Relaxed structures from a DFT study of the aqueous equilibrium [Ga(H2O)6]³⁺ + C10H12N2O8⁴⁻ ⇌ [Ga(C10H12N2O8)]⁻ + 6 H2O; ligand, in any protonation state: ethylenediaminetetraacetate

They can include metastable forms and fragments. Learned potentials proposed many of the starting structures.

A dissolved species (10 C, 1 Ga, 12 H, 2 N and 8 O atoms, charge -1, singlet), relaxed in B3LYP-D4 in a continuum of water:
33
pbc="F F F"
Ga 1.111 0.393 0.244
O 2.526 0.54 -1.101
C 2.263 -0.045 -2.228
O 3.084 -0.173 -3.138
C 0.85 -0.629 -2.388
N -0.098 0.042 -1.478
C -0.527 1.364 -1.998
C -0.225 2.527 -1.056
O -0.649 3.652 -1.341
O 0.476 2.264 -0.01
C -1.242 -0.782 -1.006
C -1.723 -0.269 0.352
N -0.598 -0.288 1.324
C -0.677 0.692 2.424
C 0.73 1.104 2.886
O 1.691 0.951 2.029
O 0.888 1.579 4.011
C -0.297 -1.655 1.817
C 0.973 -2.261 1.226
O 1.697 -1.495 0.488
O 1.253 -3.436 1.489
H 0.536 -0.557 -3.439
H 0.914 -1.694 -2.122
H -1.605 1.36 -2.215
H -0.009 1.579 -2.943
H -2.069 -0.751 -1.731
H -0.904 -1.824 -0.929
H -2.557 -0.89 0.71
H -2.087 0.764 0.27
H -1.25 0.307 3.28
H -1.173 1.603 2.061
H -0.165 -1.638 2.908
H -1.137 -2.333 1.606

A dissolved species (10 C, 1 Ga, 14 H, 2 N and 9 O atoms, charge -1, singlet), relaxed in B3LYP-D4 in a continuum of water:
36
pbc="F F F"
Ga -0.302 1.086 0.159
O -1.251 0.184 3.427
C -0.51 -0.851 3.448
O -0.317 -1.548 4.465
C 0.256 -1.294 2.191
N -0.325 -0.989 0.852
C -1.729 -1.46 0.744
C -2.601 -0.564 -0.127
O -2.117 0.59 -0.438
O -3.723 -0.952 -0.464
C 0.544 -1.68 -0.159
C 0.364 -1.133 -1.566
N 0.652 0.322 -1.573
C 2.099 0.623 -1.426
C 2.498 1.08 -0.023
O 1.542 1.349 0.8
O 3.696 1.197 0.251
C 0.04 1.075 -2.685
C -0.272 2.512 -2.25
O -0.397 2.707 -0.979
O -0.418 3.392 -3.102
H 1.248 -0.822 2.239
H 0.403 -2.381 2.27
H -1.771 -2.49 0.362
H -2.199 -1.458 1.735
H 0.325 -2.758 -0.148
H 1.586 -1.559 0.163
H -0.661 -1.283 -1.927
H 1.041 -1.666 -2.25
H 2.707 -0.25 -1.703
H 2.377 1.439 -2.108
H -0.917 0.606 -2.954
H 0.681 1.081 -3.578
O -1.013 1.991 1.752
H -1.13 1.249 2.489
H -0.406 2.656 2.116

A dissolved species (10 C, 1 Ga, 14 H, 2 N and 9 O atoms, charge -1, singlet), relaxed in B3LYP-D4 in a continuum of water:
36
pbc="F F F"
Ga -0.238 0.825 0.75
O -3.651 0.249 0.068
C -3.448 -0.899 -0.445
O -4.361 -1.663 -0.816
C -2.022 -1.456 -0.584
N -0.896 -0.514 -0.848
C -1.175 0.352 -2.02
C -0.482 1.707 -1.943
O -0.039 2.062 -0.785
O -0.408 2.41 -2.954
C 0.318 -1.367 -1.088
C 1.629 -0.62 -0.903
N 1.677 -0.026 0.456
C 1.857 -1.04 1.527
C 0.582 -1.347 2.313
O -0.442 -0.593 2.095
O 0.592 -2.274 3.128
C 2.608 1.11 0.603
C 2.083 2.111 1.639
O 0.812 2.077 1.87
O 2.861 2.909 2.168
H -1.8 -1.985 0.353
H -2.047 -2.203 -1.391
H -0.9 -0.151 -2.959
H -2.25 0.574 -2.063
H 0.271 -1.788 -2.103
H 0.269 -2.21 -0.386
H 1.742 0.188 -1.635
H 2.464 -1.322 -1.049
H 2.593 -0.676 2.258
H 2.252 -1.977 1.11
H 3.62 0.779 0.876
H 2.671 1.648 -0.354
O -1.968 1.573 1.297
H -2.066 2.506 1.044
H -2.709 1.031 0.773

A dissolved species with 12 outer waters (10 C, 1 Ga, 36 H, 2 N and 20 O atoms, charge -1, singlet), relaxed in B3LYP-D4 in a continuum of water:
69
pbc="F F F"
Ga -0.094 1.269 -0.419
O 1.362 1.413 -1.721
C 1.004 1.183 -2.937
O 1.814 1.064 -3.869
C -0.494 1.016 -3.216
N -1.292 1.634 -2.138
C -1.396 3.106 -2.298
C -0.867 3.892 -1.103
O -1.009 5.123 -1.08
O -0.281 3.228 -0.174
C -2.608 0.998 -1.857
C -2.998 1.231 -0.396
N -1.933 0.704 0.498
C -1.827 1.337 1.827
C -0.375 1.306 2.315
O 0.549 1.204 1.426
O -0.14 1.404 3.53
C -1.96 -0.776 0.592
C -0.89 -1.45 -0.252
O 0.051 -0.708 -0.71
O -0.949 -2.677 -0.434
H -0.738 1.433 -4.203
H -0.692 -0.064 -3.243
H -2.44 3.402 -2.476
H -0.818 3.43 -3.175
H -3.385 1.406 -2.519
H -2.521 -0.075 -2.07
H -3.96 0.74 -0.186
H -3.117 2.303 -0.191
H -2.481 0.859 2.569
H -2.112 2.397 1.749
H -1.771 -1.09 1.629
H -2.946 -1.169 0.308
O 2.58 1.337 3.982
H 1.6 1.408 3.883
H 2.737 1.315 4.938
O 0.66 -2.593 3.762
H -0.003 -1.969 4.141
H 1.439 -2.043 3.478
O 1.052 0.644 -6.508
H 0.585 -0.205 -6.527
H 1.285 0.776 -5.562
O -2.376 6.458 -3.083
H -3.236 6.687 -2.7
H -1.909 5.966 -2.368
O 2.686 -1.446 0.178
H 2.66 -2.434 0.151
H 1.813 -1.177 -0.167
O 0.88 -3.776 -2.19
H 0.449 -4.547 -2.589
H 0.191 -3.369 -1.609
O -1.21 -0.839 4.828
H -1.133 -0.773 5.792
H -0.906 0.03 4.488
O 2.838 -1.228 2.927
H 2.795 -0.297 3.245
H 2.777 -1.194 1.941
O 0.132 -4.284 1.684
H -0.363 -3.779 1.011
H 0.262 -3.648 2.43
O 2.432 -4.211 0.093
H 1.686 -4.303 0.732
H 1.978 -4.189 -0.78
O 4.494 0.922 -3.123
H 4.972 0.706 -3.937
H 3.551 0.981 -3.397
O 1.436 -4.652 5.404
H 1.327 -5.444 4.856
H 1.154 -3.906 4.82
